Relaxed structures from a DFT study of interstitial O in amorphous Ga2O3

They can include metastable forms and reference structures, such as a clean host or a free molecule. Learned potentials proposed many of the starting structures, and made any amorphous part.

A periodic cell (Ga72O109), relaxed in r2SCAN:
181
Lattice="12.8044 0 0 0 12.8044 0 0 0 12.8044" pbc="T T T"
O 8.492 9.298 0.026
O 0.112 11.794 0.024
Ga 7.953 1.878 0.223
O 10.228 12.175 0.247
O 11.538 2.195 0.35
Ga 2.644 7.469 0.338
O 6.203 1.26 0.369
O 5.283 11.038 0.445
Ga 1.836 12.632 0.461
Ga 11.708 0.341 0.748
O 3.713 2.443 0.822
Ga 8.701 11.131 0.783
O 4.222 6.277 0.867
O 11.704 9.093 0.91
Ga 9.892 8.588 1.034
O 3.941 8.815 0.993
Ga 7.266 5.037 1.106
O 2.41 10.979 1.259
Ga 5.328 2.333 1.684
O 1.022 3.426 1.662
Ga 12.534 7.629 1.711
O 6.798 6.705 1.794
O 1.532 7.93 1.757
Ga 5.041 7.642 1.932
O 8.516 1.687 1.975
O 5.895 4.096 1.982
O 7.375 11.827 2.037
O 1.965 0.715 2.099
O 11.715 5.891 2.233
O 9.514 10.151 2.189
Ga 5.89 10.759 2.17
O 8.856 4.675 2.265
Ga 2.417 2.476 2.508
O 12.104 0.276 2.567
O 6.27 9.032 2.639
Ga 0.344 4.764 2.663
O 9.446 7.619 2.705
Ga 2.926 10.633 2.925
Ga 10.042 5.909 3.044
Ga 7.627 7.814 2.972
Ga 9.052 3.053 3.106
Ga 7.59 0.501 3.231
O 5.777 1.407 3.234
Ga 4.672 4.924 3.171
O 4.566 11.476 3.269
O 3.58 3.531 3.361
O 1.628 5.867 3.42
O 4.593 6.765 3.599
Ga 1.705 7.741 3.619
O 12.644 8.173 3.587
Ga 0.912 0.288 3.67
O 3.066 9.014 3.817
O 9.351 12.609 3.784
Ga 10.937 0.704 3.937
Ga 9.512 10.759 3.878
O 10.568 2.518 4.045
O 1.742 11.463 4.11
O 0.168 3.943 4.288
O 1.83 1.739 4.395
O 7.884 2.373 4.439
Ga 4.949 12.724 4.607
O 5.778 4.414 4.716
O 10.02 5.172 4.726
O 7.413 7.217 4.724
O 6.785 12.48 4.777
Ga 12.093 9.204 4.939
O 10.93 10.615 5.031
O 12.307 0.275 5.105
Ga 6.021 2.605 5.076
Ga 4.036 8.04 5.139
O 8.207 10.137 5.088
Ga 1.203 5.492 5.209
Ga 11.51 3.776 5.404
O 2.061 7.23 5.54
O 4.694 1.454 5.639
Ga 6.313 5.91 5.571
O 5.537 9.253 5.559
Ga 7.276 8.713 5.831
Ga 2.105 10.857 5.828
Ga 1.617 2.622 5.983
O 10.791 8.274 5.987
O 0.731 9.537 5.997
Ga 8.693 2.099 6.109
O 12.361 5.56 6.071
O 3.908 11.856 6.108
Ga 7.716 11.693 6.17
O 2.238 4.402 6.262
O 4.893 6.793 6.327
Ga 9.195 5.095 6.386
O 8.94 0.344 6.487
O 9.922 3.381 6.582
O 3.182 9.407 6.557
O 12.646 2.786 6.663
O 7.062 2.642 6.832
Ga 12.316 12.445 6.815
O 7.53 5.569 6.904
Ga 11.541 6.894 6.944
Ga 10.38 9.826 6.967
Ga 4.84 10.244 6.995
O 1.301 11.992 7.098
Ga 3.931 0.635 7.278
Ga 1.638 8.334 7.259
O 2.558 1.883 7.44
O 6.283 11.368 7.374
O 7.772 8.263 7.541
O 8.895 10.884 7.543
O 10.156 5.967 7.705
O 11.677 10.945 7.666
O 11.208 0.723 7.89
Ga 2.534 5.154 7.933
O 12.749 7.729 7.997
Ga 4.643 7.279 8.092
O 2.831 6.953 8.155
Ga 9.548 12.645 8.259
O 5.366 0.882 8.436
Ga 12.02 2.347 8.356
Ga 6.791 2.031 8.547
O 3.896 4.025 8.519
O 5.057 8.998 8.514
Ga 7.639 6.629 8.624
O 10.325 9.141 8.789
Ga 1.711 11.281 8.809
O 1.806 9.435 8.919
O 3.247 12.284 8.887
O 7.941 0.569 9.019
Ga 8.449 9.413 8.986
O 5.79 6.213 9.085
Ga 6.505 12.115 9.117
Ga 2.342 2.715 9.16
O 1.399 4.422 9.196
O 0.69 1.806 9.387
O 10.904 3.333 9.414
Ga 10.248 5.047 9.376
O 8.41 5.158 9.471
Ga 11.448 10.652 9.537
Ga 5.252 4.465 9.607
Ga 12.249 7.812 9.813
O 7.057 10.404 9.819
O 6.654 3.296 9.878
O 0.299 11.736 9.907
O 9.94 11.699 9.894
O 8.197 7.838 10.006
O 11.163 6.39 10.255
O 1.048 7.072 10.315
Ga 5.58 9.345 10.332
Ga 3.802 0.199 10.492
O 3.507 2.041 10.498
Ga 2.396 8.496 10.482
Ga 0.222 0.589 10.715
O 5.545 12.474 10.695
O 12.013 9.406 10.806
O 11.262 0.992 10.85
Ga 1.075 5.288 10.931
O 3.895 9.819 10.857
Ga 7.887 4.397 11.114
Ga 10.725 2.753 11.413
O 4.75 4.637 11.379
O 3.383 7.133 11.361
Ga 9.625 12.797 11.361
O 9.772 4.412 11.536
O 9.023 1.751 11.576
O 6.04 8.11 11.624
O 12.285 4.316 11.71
O 1.959 3.894 11.818
Ga 7.94 7.706 11.846
O 3.041 12.175 11.932
Ga 3.628 3.254 11.985
Ga 5.064 6.468 11.958
Ga 10.996 5.818 12.058
O 7.124 5.926 12.077
O 1.725 9.212 12.131
O 7.953 12.087 12.142
O 1.085 1.287 12.21
Ga 0.041 9.942 12.436
Ga 6.173 12.375 12.402
Ga 3.546 10.335 12.649
Ga 0.482 3.024 12.736
O 7.49 3.604 12.75
O 12.587 6.851 12.726
O 9.711 7.013 12.75
O 1.056 6.101 12.777

A periodic cell (Ga72O109), relaxed in HSE06:
181
Lattice="12.8044 0 0 0 12.8044 0 0 0 12.8044" pbc="T T T"
O 8.492 9.283 0.031
O 0.111 11.78 0.046
Ga 7.953 1.893 0.239
O 10.229 12.174 0.249
O 11.545 2.184 0.346
Ga 2.651 7.472 0.333
O 6.217 1.257 0.385
O 5.292 11.05 0.451
Ga 1.834 12.623 0.46
Ga 11.71 0.335 0.752
O 3.724 2.44 0.805
Ga 8.708 11.12 0.784
O 4.226 6.286 0.854
O 11.702 9.072 0.897
Ga 9.891 8.574 1.031
O 3.947 8.813 0.987
Ga 7.266 5.036 1.109
O 2.431 10.984 1.268
Ga 5.318 2.332 1.697
O 1.018 3.433 1.663
Ga 12.541 7.626 1.708
O 6.79 6.694 1.799
O 1.539 7.901 1.755
Ga 5.037 7.637 1.931
O 8.513 1.691 1.987
O 5.903 4.091 1.987
O 7.386 11.813 2.043
O 1.955 0.718 2.094
O 11.719 5.9 2.245
O 9.52 10.143 2.189
Ga 5.894 10.755 2.17
O 8.859 4.668 2.273
Ga 2.407 2.474 2.502
O 12.102 0.284 2.571
O 6.271 9.025 2.627
Ga 0.341 4.766 2.67
O 9.431 7.605 2.693
Ga 2.933 10.641 2.936
Ga 10.043 5.905 3.042
Ga 7.618 7.803 2.969
Ga 9.046 3.051 3.119
Ga 7.589 0.494 3.226
O 5.785 1.397 3.234
Ga 4.685 4.914 3.179
O 3.612 3.502 3.324
O 4.577 11.47 3.277
O 1.618 5.864 3.432
O 4.583 6.754 3.589
Ga 1.708 7.738 3.617
O 12.66 8.196 3.578
Ga 0.909 0.29 3.669
O 3.065 9.011 3.81
O 9.353 12.606 3.788
Ga 10.936 0.703 3.94
Ga 9.507 10.757 3.875
O 10.56 2.512 4.053
O 1.758 11.476 4.119
O 0.152 3.955 4.292
O 1.806 1.756 4.387
O 7.878 2.387 4.45
Ga 4.961 12.722 4.61
O 5.772 4.414 4.73
O 10.021 5.178 4.725
O 7.4 7.224 4.722
O 6.792 12.482 4.778
Ga 12.098 9.2 4.943
O 10.92 10.595 5.028
O 12.303 0.258 5.105
Ga 6.024 2.606 5.089
Ga 4.029 8.042 5.136
O 8.202 10.141 5.09
Ga 1.194 5.501 5.217
Ga 11.503 3.779 5.405
O 2.064 7.236 5.535
O 4.702 1.449 5.637
Ga 6.315 5.912 5.575
O 5.53 9.251 5.562
Ga 7.269 8.719 5.826
Ga 2.103 10.86 5.835
Ga 1.606 2.626 5.982
O 10.808 8.277 6.002
O 0.734 9.537 5.999
Ga 8.685 2.107 6.115
O 12.357 5.57 6.073
O 3.912 11.859 6.116
Ga 7.717 11.699 6.172
O 2.22 4.404 6.266
O 4.896 6.801 6.318
Ga 9.206 5.105 6.386
O 8.928 0.357 6.496
O 9.914 3.388 6.573
O 3.18 9.414 6.554
O 12.638 2.789 6.661
O 7.057 2.641 6.84
Ga 12.315 12.443 6.818
O 7.542 5.58 6.895
Ga 11.548 6.898 6.958
Ga 10.377 9.833 6.964
Ga 4.84 10.246 6.991
O 1.295 11.983 7.105
Ga 3.931 0.637 7.277
Ga 1.643 8.34 7.263
O 2.559 1.886 7.43
O 6.282 11.368 7.373
O 7.762 8.267 7.535
O 8.895 10.894 7.535
O 10.167 5.963 7.708
O 11.671 10.947 7.665
O 11.205 0.721 7.885
Ga 2.54 5.148 7.934
O 12.755 7.735 8.007
O 2.834 6.946 8.138
Ga 4.64 7.284 8.08
Ga 9.543 12.649 8.259
O 5.364 0.879 8.434
Ga 12.012 2.345 8.352
O 3.902 4.026 8.512
O 5.044 8.999 8.511
Ga 6.784 2.03 8.553
Ga 7.636 6.633 8.621
O 10.305 9.161 8.784
Ga 1.707 11.283 8.817
O 1.819 9.438 8.926
O 3.232 12.296 8.899
O 7.932 0.571 9.016
Ga 8.436 9.414 8.975
O 5.789 6.214 9.064
Ga 6.501 12.118 9.117
Ga 2.341 2.708 9.153
O 1.417 4.415 9.203
O 0.685 1.803 9.374
O 10.91 3.338 9.41
Ga 10.25 5.047 9.379
O 8.415 5.173 9.475
Ga 11.434 10.649 9.531
Ga 5.253 4.473 9.598
Ga 12.272 7.803 9.824
O 7.044 10.402 9.806
O 6.659 3.313 9.864
O 0.291 11.739 9.908
O 9.944 11.714 9.893
O 8.191 7.843 9.998
O 11.175 6.387 10.251
O 1.062 7.06 10.318
Ga 5.573 9.342 10.325
Ga 3.802 0.2 10.499
O 3.5 2.042 10.494
Ga 2.397 8.507 10.494
Ga 0.212 0.596 10.702
O 5.549 12.488 10.699
O 11.257 0.998 10.849
O 12.022 9.405 10.791
Ga 1.074 5.274 10.935
O 3.9 9.822 10.87
Ga 7.892 4.41 11.114
Ga 10.724 2.749 11.418
O 4.742 4.646 11.364
O 3.385 7.148 11.363
Ga 9.624 12.795 11.37
O 9.778 4.409 11.523
O 9.028 1.743 11.602
O 6.041 8.098 11.602
O 12.285 4.31 11.712
O 1.955 3.885 11.824
Ga 7.941 7.705 11.836
O 3.047 12.179 11.94
Ga 3.627 3.258 11.977
Ga 11.002 5.817 12.049
Ga 5.06 6.473 11.953
O 7.129 5.929 12.08
O 1.717 9.211 12.135
O 7.958 12.067 12.144
O 1.07 1.274 12.205
Ga 0.035 9.938 12.433
Ga 6.184 12.381 12.403
Ga 0.482 3.015 12.738
O 7.5 3.614 12.746
O 12.597 6.824 12.733
O 9.718 7.007 12.739
Ga 3.561 10.341 12.66
O 1.046 6.107 12.767

A periodic cell (Ga72O109, charge -1, net moment 1 μB), relaxed in r2SCAN:
181
Lattice="12.8044 0 0 0 12.8044 0 0 0 12.8044" pbc="T T T"
O 8.534 9.344 0.091
O 0.129 11.764 0.062
Ga 7.976 1.932 0.244
O 6.241 1.264 0.307
Ga 2.922 7.571 0.262
O 10.241 12.158 0.259
O 11.547 2.162 0.439
O 5.325 11.069 0.457
Ga 1.843 12.63 0.464
O 11.808 8.79 0.693
Ga 11.702 0.327 0.77
O 3.721 2.534 0.779
O 4.395 6.344 0.759
Ga 8.744 11.12 0.794
Ga 7.265 5.022 1.116
Ga 12.591 7.171 1.149
Ga 9.959 8.61 1.084
O 4.002 8.878 1.08
O 2.433 10.965 1.258
O 1.569 7.362 1.465
Ga 5.339 2.293 1.618
O 0.986 3.384 1.721
O 6.856 6.661 1.857
O 8.475 1.728 2.018
O 5.929 4.038 2.05
Ga 5.127 7.614 1.963
O 2.003 0.715 2.092
O 7.442 11.754 2.059
O 8.884 4.66 2.222
O 9.736 10.193 2.165
Ga 5.913 10.743 2.183
O 11.768 5.869 2.339
Ga 2.461 2.481 2.475
O 12.129 0.269 2.59
O 6.337 9.012 2.623
O 9.487 7.639 2.733
Ga 0.35 4.691 2.788
Ga 2.945 10.609 2.934
Ga 10.053 5.91 3.016
Ga 7.676 7.795 3.012
O 5.706 1.189 3.051
Ga 7.572 0.481 3.2
Ga 9.005 3.089 3.175
Ga 4.722 4.872 3.246
O 4.591 11.388 3.321
O 3.507 3.593 3.398
Ga 1.652 7.696 3.356
O 12.777 8.392 3.385
O 1.591 5.855 3.544
O 4.614 6.727 3.596
Ga 0.942 0.292 3.677
O 3.015 8.905 3.701
O 9.361 12.603 3.77
Ga 9.565 10.756 3.862
Ga 10.954 0.677 3.963
O 1.763 11.449 4.109
O 10.467 2.459 4.182
O 1.927 1.685 4.414
O 0.19 3.831 4.366
Ga 4.981 0.021 4.515
O 7.802 2.43 4.492
O 9.918 5.122 4.657
O 5.778 4.463 4.818
O 7.438 7.239 4.767
O 6.802 12.501 4.759
Ga 12.214 9.226 4.851
O 8.23 10.157 5.047
O 10.987 10.621 5.004
O 12.342 0.252 5.108
Ga 3.939 8.056 5.156
Ga 1.208 5.597 5.337
Ga 6.106 2.755 5.411
Ga 11.537 3.748 5.481
O 5.531 9.278 5.511
O 4.794 1.526 5.641
Ga 6.287 5.992 5.635
O 2.075 7.268 5.651
Ga 7.274 8.769 5.83
Ga 1.604 2.653 5.937
O 10.91 8.32 5.93
Ga 2.082 10.918 5.856
O 12.276 5.601 5.981
Ga 8.813 2.14 6.075
O 0.724 9.593 6.075
Ga 7.758 11.734 6.135
O 3.931 11.947 6.091
O 2.178 4.427 6.34
Ga 9.157 5.176 6.327
O 4.869 6.875 6.356
O 8.97 0.385 6.475
O 3.195 9.476 6.51
O 12.651 2.63 6.613
O 9.952 3.484 6.624
O 7.221 2.706 6.948
O 7.499 5.588 6.947
Ga 11.534 6.937 6.95
Ga 10.485 9.904 6.878
Ga 4.863 10.308 6.925
Ga 12.367 12.618 6.882
O 1.338 12.067 7.138
Ga 4.002 0.695 7.26
Ga 1.659 8.339 7.271
O 6.315 11.413 7.336
O 2.637 1.956 7.417
O 7.778 8.327 7.539
O 8.944 10.919 7.49
O 10.01 6.171 7.624
O 11.689 11.08 7.661
O 11.184 0.825 7.921
Ga 2.806 5.131 7.944
O 12.802 7.65 8.038
O 4.39 4.231 8.093
Ga 4.709 7.338 8.142
O 2.899 6.977 8.259
Ga 9.594 12.662 8.255
O 5.431 0.946 8.434
Ga 11.929 2.531 8.379
O 5.056 9.094 8.489
Ga 6.898 2.056 8.634
O 12.051 4.433 8.581
Ga 7.774 6.701 8.648
O 10.395 9.178 8.694
Ga 1.758 11.318 8.833
O 1.837 9.452 8.919
Ga 8.519 9.49 8.937
O 3.258 12.38 8.927
O 7.99 0.563 9.047
Ga 2.244 2.579 9.139
Ga 6.523 12.148 9.088
Ga 10.356 5.022 9.164
O 5.91 6.373 9.19
O 0.61 1.757 9.305
O 1.888 4.381 9.363
O 10.441 3.101 9.464
Ga 5.393 4.542 9.522
O 8.531 5.235 9.529
Ga 11.484 10.652 9.502
Ga 12.253 7.75 9.837
O 7.095 10.459 9.781
O 6.757 3.35 9.917
O 0.347 11.729 9.945
O 9.953 11.668 9.887
O 8.289 7.95 10.017
O 11.005 6.454 10.219
Ga 5.615 9.416 10.297
Ga 2.412 8.481 10.448
Ga 3.83 0.283 10.532
O 3.451 2.129 10.511
O 1.014 6.996 10.47
Ga 0.216 0.607 10.707
O 5.564 12.512 10.68
O 12.069 9.397 10.759
Ga 0.881 5.152 10.893
O 3.932 9.862 10.866
O 11.273 0.91 10.956
Ga 7.975 4.419 11.123
O 4.734 4.696 11.247
O 12.43 3.728 11.281
O 3.469 7.196 11.313
Ga 10.759 2.72 11.434
Ga 9.624 12.769 11.366
O 9.038 1.729 11.62
O 6.09 8.204 11.615
O 9.787 4.356 11.766
Ga 5.203 6.487 11.838
Ga 7.964 7.797 11.846
Ga 3.543 3.437 11.96
Ga 10.73 5.907 11.98
O 7.139 5.964 12.045
O 3.1 12.222 11.967
O 1.777 9.2 12.12
O 7.981 12.035 12.122
O 1.145 1.291 12.183
O 1.939 4.25 12.159
Ga 0.086 9.935 12.396
Ga 6.224 12.377 12.374
O 12.443 5.995 12.574
Ga 3.609 10.404 12.645
O 7.416 3.624 12.729
Ga 0.478 2.985 12.767
O 9.565 7.066 12.798

A periodic cell (Ga72O109, charge -1, net moment 1 μB), relaxed in HSE06:
181
Lattice="12.8044 0 0 0 12.8044 0 0 0 12.8044" pbc="T T T"
O 8.538 9.336 0.089
O 0.132 11.748 0.079
O 6.254 1.266 0.316
Ga 7.981 1.94 0.255
Ga 2.924 7.59 0.267
O 10.246 12.146 0.262
O 11.558 2.143 0.434
O 5.339 11.08 0.461
Ga 1.843 12.623 0.465
O 11.804 8.782 0.69
Ga 11.706 0.314 0.777
O 3.73 2.528 0.771
O 4.39 6.359 0.759
Ga 8.748 11.109 0.793
Ga 7.266 5.016 1.125
Ga 12.593 7.166 1.132
Ga 9.956 8.602 1.079
O 4.01 8.884 1.084
O 2.453 10.97 1.265
O 1.566 7.364 1.462
Ga 5.337 2.29 1.624
O 0.986 3.395 1.716
O 6.849 6.652 1.858
O 8.47 1.728 2.029
O 5.929 4.033 2.048
Ga 5.124 7.612 1.969
O 1.99 0.718 2.087
O 7.45 11.742 2.061
O 8.883 4.654 2.238
O 9.723 10.178 2.172
Ga 5.92 10.737 2.183
O 11.775 5.87 2.326
Ga 2.449 2.481 2.47
O 12.127 0.267 2.597
O 6.343 9.005 2.612
O 9.477 7.62 2.712
Ga 0.354 4.698 2.787
Ga 2.953 10.612 2.942
O 5.714 1.177 3.046
Ga 10.063 5.903 3.011
Ga 7.673 7.784 3.004
Ga 7.574 0.468 3.192
Ga 9.004 3.082 3.184
Ga 4.725 4.866 3.246
Ga 1.644 7.703 3.348
O 4.602 11.384 3.323
O 3.524 3.576 3.37
O 12.779 8.404 3.4
O 1.586 5.867 3.548
O 4.612 6.718 3.59
Ga 0.939 0.29 3.678
O 3.011 8.902 3.701
O 9.367 12.603 3.774
Ga 9.564 10.758 3.864
Ga 10.956 0.684 3.966
O 1.781 11.46 4.117
O 10.474 2.465 4.169
O 1.898 1.704 4.404
O 0.182 3.854 4.366
Ga 4.996 0.019 4.515
O 7.803 2.453 4.508
O 9.94 5.14 4.66
O 5.769 4.465 4.824
O 7.429 7.248 4.76
O 6.813 12.505 4.758
Ga 12.213 9.226 4.867
O 10.977 10.608 5.01
O 12.337 0.24 5.109
O 8.228 10.164 5.054
Ga 3.925 8.06 5.163
Ga 1.206 5.604 5.338
Ga 6.103 2.762 5.419
Ga 11.533 3.76 5.478
O 5.526 9.277 5.518
O 4.803 1.521 5.637
Ga 6.286 5.998 5.627
O 2.078 7.27 5.658
Ga 7.269 8.774 5.824
Ga 1.591 2.658 5.937
Ga 2.084 10.917 5.862
O 12.283 5.612 5.989
O 10.919 8.325 5.95
Ga 8.793 2.149 6.09
O 0.733 9.591 6.076
Ga 7.759 11.74 6.141
O 3.936 11.948 6.099
O 2.167 4.428 6.341
Ga 9.168 5.186 6.32
O 4.875 6.884 6.348
O 8.956 0.399 6.486
O 3.196 9.48 6.511
O 12.64 2.636 6.606
O 9.942 3.489 6.607
O 7.511 5.6 6.926
Ga 10.477 9.907 6.886
Ga 4.865 10.308 6.926
Ga 12.361 12.598 6.88
O 7.205 2.708 6.959
Ga 11.54 6.938 6.961
O 1.332 12.053 7.144
Ga 4.001 0.698 7.256
Ga 1.661 8.34 7.277
O 6.314 11.414 7.337
O 2.633 1.953 7.411
O 7.771 8.328 7.531
O 8.943 10.931 7.489
O 10.02 6.163 7.624
O 11.692 11.067 7.665
O 11.183 0.812 7.911
Ga 2.795 5.125 7.946
O 12.802 7.661 8.048
O 4.375 4.231 8.11
Ga 4.705 7.339 8.132
O 2.901 6.968 8.247
Ga 9.587 12.667 8.259
O 5.424 0.941 8.434
Ga 11.926 2.517 8.37
O 5.046 9.091 8.492
Ga 6.882 2.055 8.643
O 12.045 4.42 8.582
Ga 7.767 6.699 8.641
O 10.369 9.195 8.699
Ga 1.75 11.315 8.84
O 1.852 9.45 8.927
Ga 8.5 9.487 8.928
O 3.241 12.384 8.938
O 7.978 0.567 9.043
Ga 2.242 2.571 9.135
Ga 6.521 12.149 9.088
Ga 10.35 5.019 9.165
O 5.907 6.369 9.166
O 0.607 1.753 9.299
O 1.877 4.369 9.358
O 10.452 3.104 9.455
Ga 5.388 4.551 9.524
O 8.527 5.241 9.525
Ga 11.469 10.646 9.502
Ga 12.273 7.736 9.849
O 7.081 10.456 9.772
O 6.753 3.362 9.912
O 0.339 11.726 9.948
O 9.957 11.685 9.888
O 8.273 7.95 10.008
O 11.013 6.45 10.21
Ga 5.609 9.409 10.295
Ga 3.829 0.279 10.535
O 3.444 2.122 10.509
O 1.026 6.978 10.472
Ga 2.413 8.491 10.462
Ga 0.209 0.606 10.698
O 5.567 12.521 10.683
O 12.076 9.392 10.751
Ga 0.885 5.136 10.896
O 3.936 9.862 10.884
O 11.271 0.913 10.955
Ga 7.972 4.429 11.122
O 4.727 4.701 11.246
O 12.428 3.726 11.292
O 3.471 7.211 11.322
Ga 10.761 2.717 11.428
Ga 9.631 12.768 11.378
O 9.048 1.722 11.642
O 6.091 8.193 11.601
O 9.789 4.356 11.743
Ga 5.198 6.488 11.848
Ga 7.963 7.794 11.836
Ga 3.545 3.428 11.955
Ga 10.727 5.907 11.966
O 7.134 5.963 12.046
O 3.11 12.226 11.978
O 1.767 9.194 12.127
O 7.987 12.03 12.128
O 1.137 1.273 12.178
O 1.938 4.226 12.151
Ga 0.08 9.93 12.395
Ga 6.235 12.386 12.372
O 12.435 6 12.561
O 7.436 3.631 12.733
Ga 3.63 10.417 12.657
Ga 0.477 2.968 12.766
O 9.565 7.068 12.777

A periodic cell (Ga72O109, charge -2), relaxed in r2SCAN:
181
Lattice="12.8044 0 0 0 12.8044 0 0 0 12.8044" pbc="T T T"
O 0.129 11.757 0.005
Ga 0.438 3.028 0.071
O 8.529 9.335 0.053
O 6.167 1.246 0.248
Ga 7.895 1.945 0.196
Ga 2.929 7.52 0.247
O 10.218 12.138 0.274
O 11.493 2.23 0.499
O 5.272 11.054 0.459
Ga 1.838 12.62 0.527
Ga 11.676 0.362 0.703
O 4.429 6.324 0.716
O 11.838 8.758 0.716
O 3.692 2.564 0.817
Ga 8.718 11.102 0.79
Ga 7.243 4.994 1.04
Ga 9.967 8.594 1.024
O 3.983 8.843 1.065
Ga 12.582 7.119 1.256
O 2.404 10.944 1.28
O 1.594 7.271 1.47
Ga 5.322 2.261 1.606
O 0.911 3.357 1.88
O 6.839 6.602 1.875
Ga 5.126 7.587 1.945
O 8.364 1.744 1.964
O 8.908 4.585 1.979
O 7.396 11.745 2.02
O 2.044 0.705 2.143
O 5.943 3.995 2.051
O 9.699 10.14 2.138
Ga 5.878 10.73 2.186
O 11.739 5.776 2.43
O 12.141 0.288 2.521
Ga 2.476 2.49 2.511
O 9.474 7.587 2.64
O 6.335 8.99 2.579
Ga 9.959 5.829 2.925
O 5.622 1.107 2.995
Ga 7.676 7.773 2.986
Ga 2.918 10.601 2.96
Ga 8.895 3.134 3.134
Ga 0.225 4.56 3.064
Ga 7.536 0.486 3.173
Ga 4.759 4.85 3.262
Ga 1.699 7.622 3.338
O 4.568 11.349 3.347
O 3.491 3.625 3.447
O 0.014 8.336 3.363
O 1.524 5.79 3.63
O 4.573 6.714 3.567
Ga 0.921 0.314 3.69
O 3.009 8.885 3.699
O 9.326 12.559 3.676
Ga 9.548 10.735 3.823
Ga 10.917 0.653 3.865
O 1.724 11.445 4.114
O 10.236 2.33 4.173
O 1.997 1.653 4.446
O 7.694 2.356 4.399
O 9.329 5.072 4.45
Ga 4.958 0.036 4.514
O 0.123 3.691 4.668
O 6.777 12.483 4.729
O 5.794 4.478 4.843
O 7.399 7.295 4.752
Ga 12.226 9.222 4.796
O 11.02 10.639 4.9
O 12.295 0.251 5.035
O 8.23 10.176 5.034
Ga 3.969 8.087 5.154
Ga 6.164 2.769 5.447
Ga 1.242 5.7 5.439
O 5.515 9.315 5.504
Ga 6.327 6.008 5.641
O 4.83 1.56 5.653
O 2.14 7.313 5.688
Ga 8.988 2.119 5.829
O 12.229 5.818 5.805
Ga 7.268 8.806 5.824
O 10.894 8.407 5.908
Ga 2.02 10.961 5.87
Ga 1.707 2.616 5.974
O 0.684 9.604 6.085
Ga 7.766 11.771 6.107
O 3.936 11.999 6.092
Ga 11.885 3.857 6.212
Ga 9.155 5.151 6.249
O 4.899 6.901 6.348
O 9.016 0.382 6.412
O 10.014 3.51 6.545
O 2.048 4.454 6.49
O 3.171 9.55 6.51
O 0.074 2.209 6.812
Ga 10.558 10.048 6.808
Ga 12.417 0.174 6.883
O 7.382 2.708 6.877
Ga 11.505 7.047 6.945
Ga 4.851 10.356 6.914
O 7.52 5.593 6.961
O 1.323 12.136 7.136
Ga 4.077 0.729 7.279
Ga 1.68 8.394 7.284
O 6.319 11.442 7.321
O 2.748 2.007 7.491
O 7.787 8.337 7.516
O 8.944 10.928 7.463
O 10.022 6.163 7.551
O 11.634 11.322 7.622
O 11.109 0.952 8.008
O 0.038 7.631 8.033
O 4.359 4.314 8.114
O 12.032 4.303 8.065
Ga 2.751 5.171 8.072
Ga 4.749 7.332 8.14
Ga 9.629 12.661 8.222
O 2.921 7.023 8.301
O 5.512 0.991 8.433
O 5.051 9.108 8.464
Ga 7.025 2.077 8.557
Ga 7.852 6.688 8.616
O 10.476 9.229 8.609
Ga 11.932 2.504 8.678
Ga 1.764 11.373 8.81
O 1.83 9.494 8.918
Ga 8.563 9.51 8.873
O 3.285 12.403 8.933
O 8.033 0.555 9.029
Ga 10.467 4.901 9.036
Ga 6.551 12.172 9.079
Ga 2.251 2.583 9.197
O 5.962 6.381 9.192
O 0.653 1.722 9.478
O 1.851 4.381 9.474
Ga 5.425 4.545 9.509
O 8.65 5.258 9.524
Ga 11.515 10.688 9.452
O 10.435 3.102 9.643
O 7.121 10.463 9.739
O 6.818 3.382 9.83
Ga 12.295 7.741 9.829
O 0.362 11.722 9.949
O 9.971 11.667 9.885
O 8.387 7.966 9.961
O 11.2 6.272 10.137
Ga 5.626 9.448 10.257
Ga 2.447 8.504 10.434
O 1.05 7.026 10.513
Ga 3.831 0.279 10.563
O 3.453 2.129 10.574
O 12.06 9.389 10.736
O 5.551 12.463 10.67
Ga 0.251 0.53 10.853
O 3.937 9.864 10.854
Ga 0.875 5.205 11.038
O 11.311 0.868 11.116
Ga 8.024 4.425 11.076
O 4.734 4.697 11.227
O 12.438 3.754 11.334
O 3.493 7.199 11.295
Ga 9.608 12.74 11.37
Ga 10.715 2.728 11.52
O 6.122 8.214 11.542
O 9.022 1.693 11.639
Ga 5.236 6.5 11.793
Ga 7.997 7.813 11.775
O 9.747 4.353 11.899
Ga 10.753 5.868 11.919
Ga 3.538 3.468 11.993
O 7.17 5.986 12.013
O 3.046 12.213 11.97
O 1.796 9.207 12.121
O 7.958 11.997 12.102
O 1.107 1.31 12.333
O 1.939 4.282 12.285
Ga 0.082 9.905 12.383
Ga 6.207 12.337 12.375
O 7.287 3.61 12.611
O 12.434 6.013 12.614
Ga 3.565 10.375 12.644
O 9.625 7.108 12.662
